Relaxed surfaces of Ta2Te3 (C2/m)

Miller indices refer to the conventional cell with roughly a = 14.5 Å, b = 3.5 Å, c = 12.2 Å, beta = 123.3°. A slab's termination, or an adsorbate's site, needn't be the most stable one. Unless it was free, the lattice is the bulk crystal's, which may come from another functional.

A (20-1) slab (4 Ta and 6 Te atoms), relaxed in RPBE:
10
Lattice="3.5181 0 0 1.7591 10.2697 0 0 0 19.8397" pbc="T T F"
Te 3.518 7.55 7.45
Te 3.518 0.595 8.176
Te 1.759 4.009 8.176
Ta 1.759 6.663 9.498
Ta 3.518 9.157 9.753
Ta 1.759 1.906 10.087
Ta 3.518 4.401 10.341
Te 3.518 0.199 11.664
Te 3.518 7.055 11.664
Te 1.759 3.514 12.39

A (20-1) slab with C added as an adsorbate (1 C, 8 Ta and 12 Te atoms), relaxed in RPBE with the first 10 atoms held:
21
Lattice="7.0362 0 0 1.7591 10.2697 0 0 0 19.8397" pbc="T T F"
Te 3.518 7.55 6.2
Te 7.036 7.55 6.2
Te 3.518 0.595 6.926
Te 7.036 0.595 6.926
Te 1.759 4.009 6.926
Te 5.277 4.009 6.926
Ta 1.759 6.663 8.248
Ta 5.277 6.663 8.248
Ta 3.518 9.157 8.503
Ta 7.036 9.157 8.503
C 3.521 2.21 8.657
Ta 1.539 1.875 8.917
Ta 5.503 1.874 8.919
Ta 7.039 4.448 9.13
Ta 3.513 4.37 9.164
Te 3.518 0.154 10.422
Te 3.526 7.021 10.417
Te 7.028 7.064 10.419
Te 0.004 0.025 10.532
Te 1.734 3.517 11.228
Te 5.306 3.525 11.228

A (20-1) slab with H added as an adsorbate (1 H, 8 Ta and 12 Te atoms), relaxed in RPBE with the first 10 atoms held:
21
Lattice="7.0362 0 0 1.7591 10.2697 0 0 0 19.8397" pbc="T T F"
Te 3.518 7.55 6.2
Te 7.036 7.55 6.2
Te 3.518 0.595 6.926
Te 7.036 0.595 6.926
Te 1.759 4.009 6.926
Te 5.277 4.009 6.926
Ta 1.759 6.663 8.248
Ta 5.277 6.663 8.248
Ta 3.518 9.157 8.503
Ta 7.036 9.157 8.503
Ta 5.274 1.902 8.839
Ta 1.76 1.877 8.885
Ta 3.522 4.43 9.089
Ta 7.032 4.431 9.088
Te 3.531 0.163 10.422
Te 7.023 0.161 10.421
Te 3.526 7.061 10.418
Te 7.028 7.064 10.42
H 1.763 1.838 10.766
Te 5.277 3.497 11.127
Te 1.758 3.771 11.165

A (20-1) slab with H added as an adsorbate (1 H, 8 Ta and 12 Te atoms), relaxed in RPBE with the first 10 atoms held:
21
Lattice="7.0362 0 0 1.7591 10.2697 0 0 0 19.8397" pbc="T T F"
Te 3.518 7.55 6.2
Te 7.036 7.55 6.2
Te 3.518 0.595 6.926
Te 7.036 0.595 6.926
Te 1.759 4.009 6.926
Te 5.277 4.009 6.926
Ta 1.759 6.663 8.248
Ta 5.277 6.663 8.248
Ta 3.518 9.157 8.503
Ta 7.036 9.157 8.503
Ta 1.741 1.887 8.828
Ta 5.295 1.886 8.828
Ta 7.036 4.421 9.085
Ta 3.517 4.453 9.149
Te 3.516 0.196 10.41
Te 7.038 0.181 10.409
Te 3.518 7.056 10.426
Te 7.036 7.053 10.418
H 3.516 4.559 11.007
Te 1.669 3.436 11.133
Te 5.366 3.435 11.132

A (20-1) slab with H added as an adsorbate (1 H, 8 Ta and 12 Te atoms), relaxed in RPBE with the first 10 atoms held:
21
Lattice="7.0362 0 0 1.7591 10.2697 0 0 0 19.8397" pbc="T T F"
Te 3.518 7.55 6.2
Te 7.036 7.55 6.2
Te 3.518 0.595 6.926
Te 7.036 0.595 6.926
Te 1.759 4.009 6.926
Te 5.277 4.009 6.926
Ta 1.759 6.663 8.248
Ta 5.277 6.663 8.248
Ta 3.518 9.157 8.503
Ta 7.036 9.157 8.503
Ta 1.715 1.884 8.847
Ta 5.322 1.884 8.847
H 3.518 2.603 8.896
Ta 7.037 4.417 9.098
Ta 3.516 4.48 9.119
Te 3.518 0.176 10.425
Te 7.037 0.179 10.438
Te 3.518 7.065 10.427
Te 7.036 7.056 10.416
Te 1.747 3.518 11.148
Te 5.288 3.519 11.147

A (20-1) slab with OH added as an adsorbate (1 H, 1 O, 8 Ta and 12 Te atoms), relaxed in RPBE with the first 10 atoms held:
22
Lattice="7.0362 0 0 1.7591 10.2697 0 0 0 19.8397" pbc="T T F"
Te 3.518 7.55 6.2
Te 7.036 7.55 6.2
Te 3.518 0.595 6.926
Te 7.036 0.595 6.926
Te 1.759 4.009 6.926
Te 5.277 4.009 6.926
Ta 1.759 6.663 8.248
Ta 5.277 6.663 8.248
Ta 3.518 9.157 8.503
Ta 7.036 9.157 8.503
Ta 1.653 1.944 8.843
Ta 5.381 1.944 8.845
Ta 3.52 4.43 9.09
Ta 7.033 4.429 9.104
Te 3.518 0.3 10.201
Te 7.037 0.172 10.444
Te 3.518 7.074 10.414
Te 7.036 7.086 10.415
Te 1.76 3.544 11.144
Te 5.273 3.548 11.15
O 5.268 10.247 12.22
H 3.711 0.835 12.64

A (20-1) slab with OH added as an adsorbate (1 H, 1 O, 8 Ta and 12 Te atoms), relaxed in RPBE with the first 10 atoms held:
22
Lattice="7.0362 0 0 1.7591 10.2697 0 0 0 19.8397" pbc="T T F"
Te 3.518 7.55 6.2
Te 7.036 7.55 6.2
Te 3.518 0.595 6.926
Te 7.036 0.595 6.926
Te 1.759 4.009 6.926
Te 5.277 4.009 6.926
Ta 1.759 6.663 8.248
Ta 5.277 6.663 8.248
Ta 3.518 9.157 8.503
Ta 7.036 9.157 8.503
Ta 1.933 1.993 8.884
Ta 5.104 1.997 8.881
Ta 3.519 4.446 9.057
Ta 7.036 4.415 9.123
O 1.755 9.466 9.881
Te 3.569 7.009 10.43
Te 6.988 6.986 10.431
Te 3.519 0.162 10.461
H 1.751 8.787 10.583
Te 7.036 1.303 10.74
Te 1.851 3.719 11.225
Te 5.183 3.708 11.231

A (20-1) slab with OH added as an adsorbate (1 H, 1 O, 8 Ta and 12 Te atoms), relaxed in RPBE with the first 10 atoms held:
22
Lattice="7.0362 0 0 1.7591 10.2697 0 0 0 19.8397" pbc="T T F"
Te 3.518 7.55 6.2
Te 7.036 7.55 6.2
Te 3.518 0.595 6.926
Te 7.036 0.595 6.926
Te 1.759 4.009 6.926
Te 5.277 4.009 6.926
Ta 1.759 6.663 8.248
Ta 5.277 6.663 8.248
Ta 3.518 9.157 8.503
Ta 7.036 9.157 8.503
Ta 1.578 1.816 8.908
Ta 5.468 1.8 8.91
Ta 7.038 4.379 9.116
O 3.527 2.519 9.234
Ta 3.502 4.606 9.181
H 3.529 2.397 10.231
Te 7.041 7.027 10.412
Te 7.041 0.081 10.508
Te 3.509 7.078 10.451
Te 5.284 10.158 10.546
Te 1.663 3.625 11.305
Te 5.373 3.647 11.303

A (20-1) slab with N added as an adsorbate (1 N, 8 Ta and 12 Te atoms), relaxed in RPBE with the first 10 atoms held:
21
Lattice="7.0362 0 0 1.7591 10.2697 0 0 0 19.8397" pbc="T T F"
Te 3.518 7.55 6.2
Te 7.036 7.55 6.2
Te 3.518 0.595 6.926
Te 7.036 0.595 6.926
Te 1.759 4.009 6.926
Te 5.277 4.009 6.926
Ta 1.759 6.663 8.248
Ta 5.277 6.663 8.248
Ta 3.518 9.157 8.503
Ta 7.036 9.157 8.503
Ta 1.617 1.88 8.942
Ta 5.432 1.879 8.939
N 3.527 2.403 9.045
Ta 7.041 4.413 9.12
Ta 3.5 4.385 9.179
Te 3.521 7.015 10.42
Te 7.034 7.031 10.425
Te 7.032 0.052 10.506
Te 5.264 10.174 10.516
Te 1.672 3.54 11.297
Te 5.365 3.541 11.292

A (20-1) slab (8 Ta and 12 Te atoms), relaxed in RPBE:
20
Lattice="3.5181 0 0 1.7591 10.2697 0 0 0 27.1653" pbc="T T F"
Te 3.518 7.484 6.106
Te 3.518 0.529 6.834
Te 1.759 3.943 6.834
Ta 1.76 6.597 8.154
Ta 3.519 9.091 8.41
Ta 1.759 1.84 8.745
Ta 3.518 4.336 8.999
Te 3.518 0.133 10.321
Te 3.519 6.988 10.32
Te 1.759 3.448 11.047
Te 1.759 8.013 16.118
Te 1.759 1.058 16.844
Te 3.518 4.472 16.845
Ta 3.518 7.125 18.167
Ta 1.759 9.62 18.421
Ta 3.518 2.37 18.755
Ta 1.758 4.864 19.011
Te 1.759 0.662 20.331
Te 1.759 7.517 20.332
Te 3.518 3.976 21.059

A (20-1) slab with H added as an adsorbate (1 H, 16 Ta and 24 Te atoms), relaxed in RPBE with the first 20 atoms held:
41
Lattice="7.0362 0 0 1.7591 10.2697 0 0 0 27.1653" pbc="T T F"
Te 3.518 7.484 4.856
Te 7.036 7.484 4.856
Te 3.518 0.529 5.584
Te 7.036 0.529 5.584
Te 1.759 3.943 5.584
Te 5.277 3.943 5.584
Ta 1.76 6.597 6.904
Ta 5.278 6.597 6.904
Ta 3.519 9.091 7.16
Ta 7.037 9.091 7.16
Ta 1.759 1.84 7.495
Ta 5.277 1.84 7.495
Ta 3.518 4.336 7.749
Ta 7.036 4.336 7.749
Te 3.518 0.133 9.071
Te 7.036 0.133 9.071
Te 3.519 6.988 9.07
Te 7.037 6.988 9.07
Te 1.759 3.448 9.797
Te 5.277 3.448 9.797
Te 1.744 7.714 14.661
Te 5.286 7.711 14.662
Te 1.757 0.782 15.4
Te 5.273 0.771 15.391
Te 3.515 4.152 15.394
Te 7.034 4.155 15.412
Ta 3.516 6.734 16.681
Ta 7.033 6.796 16.695
H 3.516 8.613 16.931
Ta 1.712 9.339 16.975
Ta 5.319 9.339 16.975
Ta 3.518 2.06 17.323
Ta 7.03 2.053 17.326
Ta 1.76 4.544 17.583
Ta 5.271 4.548 17.579
Te 1.757 0.368 18.911
Te 5.273 0.366 18.912
Te 1.754 7.203 18.859
Te 5.276 7.199 18.86
Te 3.517 3.668 19.642
Te 7.031 3.672 19.634

A (20-1) slab (16 Ta and 24 Te atoms), relaxed in RPBE with the first 20 atoms held:
40
Lattice="7.0362 0 0 1.7591 10.2697 0 0 0 27.1653" pbc="T T F"
Te 3.518 7.484 4.856
Te 7.036 7.484 4.856
Te 3.518 0.529 5.584
Te 7.036 0.529 5.584
Te 1.759 3.943 5.584
Te 5.277 3.943 5.584
Ta 1.76 6.597 6.904
Ta 5.278 6.597 6.904
Ta 3.519 9.091 7.16
Ta 7.037 9.091 7.16
Ta 1.759 1.84 7.495
Ta 5.277 1.84 7.495
Ta 3.518 4.336 7.749
Ta 7.036 4.336 7.749
Te 3.518 0.133 9.071
Te 7.036 0.133 9.071
Te 3.519 6.988 9.07
Te 7.037 6.988 9.07
Te 1.759 3.448 9.797
Te 5.277 3.448 9.797
Te 1.886 7.766 15.23
Te 5.405 7.765 15.231
Te 1.887 0.819 15.964
Te 5.405 0.811 15.964
Te 3.647 4.231 15.959
Te 7.165 4.232 15.957
Ta 3.644 6.882 17.281
Ta 7.165 6.882 17.283
Ta 1.889 9.373 17.535
Ta 5.401 9.373 17.535
Ta 3.654 2.129 17.872
Ta 7.16 2.129 17.873
Ta 1.885 4.62 18.125
Ta 5.408 4.618 18.125
Te 1.887 0.421 19.443
Te 5.406 0.414 19.444
Te 1.888 7.27 19.449
Te 5.404 7.271 19.447
Te 3.646 3.738 20.176
Te 7.164 3.736 20.179

A (20-1) slab with Cl added as an adsorbate (1 Cl, 16 Ta and 24 Te atoms), relaxed in RPBE with the first 20 atoms held:
41
Lattice="7.0362 0 0 1.7591 10.2697 0 0 0 27.1653" pbc="T T F"
Te 3.518 7.484 4.856
Te 7.036 7.484 4.856
Te 3.518 0.529 5.584
Te 7.036 0.529 5.584
Te 1.759 3.943 5.584
Te 5.277 3.943 5.584
Ta 1.76 6.597 6.904
Ta 5.278 6.597 6.904
Ta 3.519 9.091 7.16
Ta 7.037 9.091 7.16
Ta 1.759 1.84 7.495
Ta 5.277 1.84 7.495
Ta 3.518 4.336 7.749
Ta 7.036 4.336 7.749
Te 3.518 0.133 9.071
Te 7.036 0.133 9.071
Te 3.519 6.988 9.07
Te 7.037 6.988 9.07
Te 1.759 3.448 9.797
Te 5.277 3.448 9.797
Te 5.144 7.236 14.816
Te 1.577 7.271 14.812
Te 1.593 0.272 15.638
Te 5.118 0.252 15.631
Te 3.342 3.667 15.698
Te 6.874 3.686 15.689
Ta 3.404 6.35 16.754
Ta 6.947 6.34 16.888
Ta 1.583 8.792 17.212
Ta 5.079 8.83 17.182
Ta 3.382 1.555 17.56
Ta 6.855 1.555 17.557
Ta 5.103 4.042 17.854
Ta 1.572 4.077 17.876
Te 5.088 6.673 18.993
Te 1.588 6.668 19.087
Te 3.352 10.11 19.124
Te 6.867 10.103 19.123
Te 6.866 3.148 19.881
Te 3.353 3.158 19.88
Cl 7.386 7.056 21.455

A (20-1) slab with Cl added as an adsorbate (1 Cl, 16 Ta and 24 Te atoms), relaxed in RPBE with the first 20 atoms held:
41
Lattice="7.0362 0 0 1.7591 10.2697 0 0 0 27.1653" pbc="T T F"
Te 3.518 7.484 4.856
Te 7.036 7.484 4.856
Te 3.518 0.529 5.584
Te 7.036 0.529 5.584
Te 1.759 3.943 5.584
Te 5.277 3.943 5.584
Ta 1.76 6.597 6.904
Ta 5.278 6.597 6.904
Ta 3.519 9.091 7.16
Ta 7.037 9.091 7.16
Ta 1.759 1.84 7.495
Ta 5.277 1.84 7.495
Ta 3.518 4.336 7.749
Ta 7.036 4.336 7.749
Te 3.518 0.133 9.071
Te 7.036 0.133 9.071
Te 3.519 6.988 9.07
Te 7.037 6.988 9.07
Te 1.759 3.448 9.797
Te 5.277 3.448 9.797
Te 1.783 7.902 15.022
Te 5.296 7.905 15.027
Te 5.3 0.947 15.735
Te 1.782 0.948 15.819
Te 7.065 4.339 15.769
Te 3.538 4.354 15.763
Ta 3.536 6.996 17.07
Ta 7.062 6.996 17.059
Ta 1.678 9.481 17.335
Ta 5.402 9.487 17.335
Ta 3.647 2.287 17.689
Ta 6.955 2.277 17.69
Ta 1.788 4.761 17.934
Ta 5.297 4.764 17.928
Te 1.782 0.577 19.022
Te 1.777 7.404 19.237
Te 5.302 7.412 19.231
Te 5.3 0.543 19.295
Te 3.546 3.883 19.988
Te 7.057 3.875 19.982
Cl 1.784 0.286 21.495

A (20-1) slab with S added as an adsorbate (1 S, 16 Ta and 24 Te atoms), relaxed in RPBE with the first 20 atoms held:
41
Lattice="7.0362 0 0 1.7591 10.2697 0 0 0 27.1653" pbc="T T F"
Te 3.518 7.484 4.856
Te 7.036 7.484 4.856
Te 3.518 0.529 5.584
Te 7.036 0.529 5.584
Te 1.759 3.943 5.584
Te 5.277 3.943 5.584
Ta 1.76 6.597 6.904
Ta 5.278 6.597 6.904
Ta 3.519 9.091 7.16
Ta 7.037 9.091 7.16
Ta 1.759 1.84 7.495
Ta 5.277 1.84 7.495
Ta 3.518 4.336 7.749
Ta 7.036 4.336 7.749
Te 3.518 0.133 9.071
Te 7.036 0.133 9.071
Te 3.519 6.988 9.07
Te 7.037 6.988 9.07
Te 1.759 3.448 9.797
Te 5.277 3.448 9.797
Te 1.766 7.774 14.643
Te 5.271 7.863 14.721
Te 7.036 4.211 15.489
Te 1.792 0.993 15.573
Te 5.243 0.961 15.568
Te 3.511 4.257 15.573
Ta 7.035 6.904 16.73
Ta 3.512 6.939 16.77
Ta 1.789 9.394 16.913
Ta 5.251 9.482 17.031
Ta 7.02 2.166 17.498
Ta 3.535 2.252 17.718
Ta 1.698 4.72 17.669
Ta 5.332 4.725 17.661
Te 5.369 0.291 18.949
Te 1.724 7.389 18.906
Te 5.306 7.388 18.908
Te 1.665 0.329 18.958
Te 7.026 3.787 19.743
Te 3.513 4.571 19.844
S 3.543 2.225 20.323

A (20-1) slab with S added as an adsorbate (1 S, 16 Ta and 24 Te atoms), relaxed in RPBE with the first 20 atoms held:
41
Lattice="7.0362 0 0 1.7591 10.2697 0 0 0 27.1653" pbc="T T F"
Te 3.518 7.484 4.856
Te 7.036 7.484 4.856
Te 3.518 0.529 5.584
Te 7.036 0.529 5.584
Te 1.759 3.943 5.584
Te 5.277 3.943 5.584
Ta 1.76 6.597 6.904
Ta 5.278 6.597 6.904
Ta 3.519 9.091 7.16
Ta 7.037 9.091 7.16
Ta 1.759 1.84 7.495
Ta 5.277 1.84 7.495
Ta 3.518 4.336 7.749
Ta 7.036 4.336 7.749
Te 3.518 0.133 9.071
Te 7.036 0.133 9.071
Te 3.519 6.988 9.07
Te 7.037 6.988 9.07
Te 1.759 3.448 9.797
Te 5.277 3.448 9.797
Te 1.886 7.462 14.82
Te 5.407 7.459 14.822
Te 1.894 0.511 15.559
Te 5.399 0.512 15.56
Te 3.647 3.918 15.571
Te 7.166 3.924 15.579
Ta 3.647 6.578 16.872
Ta 7.162 6.583 16.882
Ta 1.885 9.067 17.127
Ta 5.406 9.062 17.131
Ta 3.646 1.82 17.485
Ta 7.164 1.783 17.472
Ta 1.901 4.343 17.742
Ta 5.392 4.342 17.741
Te 1.886 0.103 19.05
Te 5.407 0.107 19.049
Te 1.891 6.973 19.048
Te 5.4 6.968 19.053
Te 7.165 3.421 19.717
Te 3.646 3.436 19.784
S 7.165 3.156 21.998

A (20-1) slab with S added as an adsorbate (1 S, 16 Ta and 24 Te atoms), relaxed in RPBE with the first 20 atoms held:
41
Lattice="7.0362 0 0 1.7591 10.2697 0 0 0 27.1653" pbc="T T F"
Te 3.518 7.484 4.856
Te 7.036 7.484 4.856
Te 3.518 0.529 5.584
Te 7.036 0.529 5.584
Te 1.759 3.943 5.584
Te 5.277 3.943 5.584
Ta 1.76 6.597 6.904
Ta 5.278 6.597 6.904
Ta 3.519 9.091 7.16
Ta 7.037 9.091 7.16
Ta 1.759 1.84 7.495
Ta 5.277 1.84 7.495
Ta 3.518 4.336 7.749
Ta 7.036 4.336 7.749
Te 3.518 0.133 9.071
Te 7.036 0.133 9.071
Te 3.519 6.988 9.07
Te 7.037 6.988 9.07
Te 1.759 3.448 9.797
Te 5.277 3.448 9.797
Te 1.763 7.295 14.932
Te 5.272 7.33 14.962
Te 1.77 0.48 15.646
Te 5.277 0.484 15.653
Te 3.559 3.853 15.705
Te 7.124 3.853 15.935
Ta 3.531 6.412 17.02
Ta 7.032 6.482 16.999
Ta 1.77 9.011 17.131
Ta 5.284 8.998 17.219
Ta 3.492 1.761 17.603
Ta 7.056 1.678 17.66
Ta 5.233 4.207 17.962
Ta 1.958 4.229 18.116
Te 1.746 7.077 19.095
Te 3.529 10.21 19.139
Te 7.049 10.165 19.123
Te 5.261 6.869 19.172
Te 6.985 3.245 20.008
Te 3.961 2.668 20.188
S 2.395 4.466 20.616
